Relaxed structures: Pnma Fe3C(010) on Fm-3m Cu(111)

1 cell of Fe3C(010) on 4 of Cu(111), with [001] along [1-21]; the film is strained by −2.3% and −3.7% in the plane and +3.3% along its normal. The learned potential PET-MAD placed the film on the substrate, for up to three pairs of terminations. DFT then relaxed up to 6 Å on each side of the interface, with the rest of the substrate held and the rest of the film rigid, and the same atoms of each slab alone.

The interface (8 C, 24 Cu and 24 Fe atoms), relaxed in r2SCAN+rVV10:
56
Lattice="0 4.3716 0 -5.0479 0 0 0 0 38.4" pbc="T T F"
Cu -3.785 0.724 7.046
Cu -1.261 0.724 7.046
Cu -5.047 2.909 7.046
Cu -2.523 2.909 7.046
Cu -2.524 1.452 9.074
Cu 0 1.452 9.074
Cu -3.786 3.638 9.074
Cu -1.262 3.638 9.074
Cu -5.043 0.002 11.106
Cu -2.519 0.002 11.106
Cu -3.781 2.188 11.106
Cu -1.257 2.188 11.106
Cu -3.782 0.714 13.105
Cu -1.258 0.714 13.106
Cu -5.038 2.939 13.233
Cu -2.513 2.94 13.228
Cu -2.526 1.335 15.079
Cu -0.001 1.33 15.083
Cu -3.76 3.557 15.447
Cu -1.238 3.55 15.462
Cu -1.29 1.522 17.103
Cu -3.809 1.581 17.101
Cu -2.442 3.702 17.737
Cu -4.963 3.804 17.722
Fe -2.67 1.473 19.224
Fe -0.143 1.703 19.214
Fe -3.677 3.562 20.035
Fe -1.141 4.005 20.031
Fe -4.265 1.237 21.332
Fe -1.74 1.975 21.332
C -2.563 0.218 21.381
C -0.038 2.993 21.401
Fe -3.578 3.424 22.59
Fe -1.058 4.168 22.587
Fe -2.831 1.246 23.45
Fe -0.308 1.978 23.451
C -1.315 0.791 24.686
C -3.839 2.431 24.686
Fe -2.14 3.416 24.686
Fe -4.664 4.177 24.686
Fe -2.831 1.228 25.957
Fe -0.307 1.993 25.957
Fe -3.586 3.414 26.783
Fe -1.062 4.179 26.783
C -2.578 0.245 28.053
Fe -4.277 1.231 28.053
Fe -1.753 1.991 28.053
C -0.055 2.977 28.053
Fe -3.586 3.414 29.324
Fe -1.062 4.179 29.324
Fe -2.831 1.228 30.15
Fe -0.307 1.993 30.15
C -1.315 0.791 31.421
C -3.839 2.431 31.421
Fe -2.14 3.416 31.421
Fe -4.664 4.177 31.421

The strained slab of Pnma Fe3C(010) alone (8 C and 24 Fe atoms), relaxed in r2SCAN+rVV10:
32
Lattice="0 4.3716 0 -5.0479 0 0 0 0 25.6" pbc="T T F"
Fe -2.876 1.125 6.71
Fe -0.354 2.03 6.709
Fe -3.512 3.358 7.576
Fe -0.987 4.168 7.576
Fe -4.254 1.176 8.769
Fe -1.73 1.979 8.77
C -2.523 0.189 8.876
C -5.047 2.966 8.877
Fe -3.555 3.388 10.074
Fe -1.031 4.138 10.073
Fe -2.784 1.221 10.919
Fe -0.26 1.935 10.919
C -1.272 0.757 12.165
C -3.796 2.398 12.165
Fe -2.097 3.383 12.165
Fe -4.621 4.144 12.165
Fe -2.788 1.195 13.435
Fe -0.264 1.96 13.435
Fe -3.543 3.381 14.261
Fe -1.019 4.146 14.261
C -2.535 0.212 15.532
Fe -4.234 1.197 15.532
Fe -1.71 1.958 15.532
C -0.012 2.943 15.532
Fe -3.543 3.381 16.803
Fe -1.019 4.146 16.803
Fe -2.788 1.195 17.629
Fe -0.264 1.96 17.629
C -1.272 0.757 18.899
C -3.796 2.398 18.899
Fe -2.097 3.383 18.899
Fe -4.621 4.144 18.899

The interface (8 C, 24 Cu and 24 Fe atoms), relaxed in r2SCAN+rVV10:
56
Lattice="0 4.3716 0 -5.0479 0 0 0 0 38.4" pbc="T T F"
Cu -3.785 0.724 6.841
Cu -1.261 0.724 6.841
Cu -5.047 2.909 6.841
Cu -2.523 2.909 6.841
Cu -2.524 1.452 8.868
Cu 0 1.452 8.868
Cu -3.786 3.638 8.868
Cu -1.262 3.638 8.868
Cu -5.043 0.002 10.901
Cu -2.519 0.002 10.901
Cu -3.781 2.188 10.901
Cu -1.257 2.188 10.901
Cu -5.04 2.914 12.918
Cu -2.518 2.918 12.906
Cu -3.772 0.77 13.019
Cu -1.242 0.774 13.012
Cu -3.786 3.56 14.887
Cu -1.266 3.586 14.877
Cu -2.471 1.455 15.186
Cu -4.993 1.385 15.306
Cu -0.062 3.576 16.899
Cu -2.578 4.024 16.881
Cu -3.471 1.851 17.609
Cu -0.953 1.384 17.664
Fe -1.568 3.452 18.988
Fe -4.076 4.182 18.985
Fe -2.201 1.235 20.014
Fe -4.725 2.034 20.004
C -0.49 0.285 20.277
C -3.018 2.98 20.288
Fe -1.49 3.433 21.439
Fe -4.016 4.209 21.439
Fe -0.731 1.277 22.226
Fe -3.256 1.995 22.227
C -4.288 0.843 23.507
C -1.764 2.427 23.506
Fe -0.038 3.421 23.504
Fe -2.561 4.221 23.504
Fe -0.739 1.253 24.758
Fe -3.263 2.018 24.758
Fe -1.495 3.439 25.584
Fe -4.019 4.204 25.584
C -0.487 0.27 26.854
Fe -2.186 1.255 26.854
Fe -4.709 2.015 26.854
C -3.011 3.001 26.854
Fe -1.495 3.439 28.125
Fe -4.019 4.204 28.125
Fe -0.739 1.253 28.951
Fe -3.263 2.018 28.951
C -4.271 0.815 30.222
C -1.747 2.455 30.222
Fe -0.048 3.441 30.222
Fe -2.572 4.201 30.222
Fe -0.739 1.253 31.492
Fe -3.263 2.018 31.492

The strained slab of Pnma Fe3C(010) alone (8 C and 24 Fe atoms), relaxed in r2SCAN+rVV10:
32
Lattice="0 4.3716 0 -5.0479 0 0 0 0 25.92" pbc="T T F"
Fe -1.518 3.337 6.762
Fe -4.041 4.305 6.763
Fe -2.219 1.209 7.827
Fe -4.744 2.063 7.828
C -0.504 0.282 7.976
C -3.029 2.989 7.977
Fe -1.497 3.425 9.21
Fe -4.021 4.218 9.21
Fe -0.758 1.26 10.013
Fe -3.282 2.011 10.013
C -4.303 0.845 11.292
C -1.78 2.426 11.291
Fe -0.057 3.42 11.291
Fe -2.581 4.223 11.291
Fe -0.755 1.253 12.547
Fe -3.278 2.018 12.547
Fe -1.51 3.439 13.373
Fe -4.034 4.204 13.373
C -0.502 0.27 14.644
Fe -2.201 1.256 14.644
Fe -4.725 2.016 14.644
C -3.026 3.002 14.644
Fe -1.51 3.439 15.914
Fe -4.034 4.204 15.914
Fe -0.755 1.253 16.74
Fe -3.278 2.018 16.74
C -4.286 0.816 18.011
C -1.762 2.456 18.011
Fe -0.064 3.441 18.011
Fe -2.588 4.202 18.011
Fe -0.755 1.253 19.282
Fe -3.278 2.018 19.282

The interface (8 C, 24 Cu and 24 Fe atoms), relaxed in r2SCAN+rVV10:
56
Lattice="0 4.3716 0 -5.0479 0 0 0 0 38.4" pbc="T T F"
Cu -3.785 0.724 7.01
Cu -1.261 0.724 7.01
Cu -5.047 2.909 7.01
Cu -2.523 2.909 7.01
Cu -2.524 1.452 9.038
Cu 0 1.452 9.038
Cu -3.786 3.638 9.038
Cu -1.262 3.638 9.038
Cu -5.043 0.002 11.07
Cu -2.519 0.002 11.07
Cu -3.781 2.188 11.07
Cu -1.257 2.188 11.07
Cu -5.047 2.912 13.07
Cu -2.519 2.912 13.064
Cu -3.771 0.77 13.202
Cu -1.243 0.776 13.189
Cu -3.797 3.51 15.035
Cu -1.274 3.554 15.027
Cu -2.466 1.41 15.412
Cu -4.99 1.34 15.483
Cu -0.074 3.513 17.046
Cu -2.591 3.875 17.033
Cu -3.531 1.753 17.745
Cu -1.011 1.269 17.784
Fe -1.59 3.305 19.211
Fe -4.105 4.116 19.203
C -2.405 0.657 19.34
C -4.934 2.398 19.328
Fe -0.865 1.146 20.377
Fe -3.391 1.916 20.361
Fe -0.12 3.353 21.314
Fe -2.65 4.089 21.315
Fe -4.473 1.143 22.509
Fe -1.951 1.936 22.505
C -1.154 0.145 22.559
C -3.678 2.933 22.571
Fe -0.138 3.348 23.806
Fe -2.659 4.107 23.806
Fe -0.888 1.159 24.632
Fe -3.412 1.924 24.632
C -2.404 0.722 25.903
C -4.928 2.362 25.903
Fe -1.578 3.348 25.903
Fe -4.103 4.108 25.903
Fe -0.888 1.159 27.173
Fe -3.412 1.924 27.173
Fe -0.132 3.345 27.999
Fe -2.656 4.11 27.999
C -1.14 0.176 29.27
Fe -4.489 1.162 29.27
Fe -1.965 1.922 29.27
C -3.664 2.908 29.27
Fe -0.132 3.345 30.541
Fe -2.656 4.11 30.541
Fe -0.888 1.159 31.367
Fe -3.412 1.924 31.367

The strained slab of Pnma Fe3C(010) alone (8 C and 24 Fe atoms), relaxed in r2SCAN+rVV10:
32
Lattice="0 4.3716 0 -5.0479 0 0 0 0 25.6" pbc="T T F"
Fe -1.631 3.26 6.744
Fe -4.155 4.18 6.744
C -2.427 0.59 6.951
C -4.951 2.478 6.951
Fe -0.873 1.137 7.832
Fe -3.397 1.932 7.831
Fe -0.125 3.357 8.841
Fe -2.649 4.083 8.841
Fe -4.484 1.142 10.005
Fe -1.96 1.928 10.005
C -1.165 0.135 10.115
C -3.689 2.934 10.116
Fe -0.144 3.337 11.344
Fe -2.668 4.104 11.344
Fe -0.897 1.152 12.165
Fe -3.421 1.917 12.165
C -2.414 0.715 13.435
C -4.938 2.355 13.435
Fe -1.588 3.341 13.435
Fe -4.112 4.101 13.435
Fe -0.897 1.152 14.706
Fe -3.421 1.917 14.706
Fe -0.142 3.338 15.532
Fe -2.666 4.103 15.532
C -1.15 0.169 16.803
Fe -4.499 1.155 16.803
Fe -1.975 1.915 16.803
C -3.674 2.901 16.803
Fe -0.142 3.338 18.073
Fe -2.666 4.103 18.073
Fe -0.897 1.152 18.899
Fe -3.421 1.917 18.899
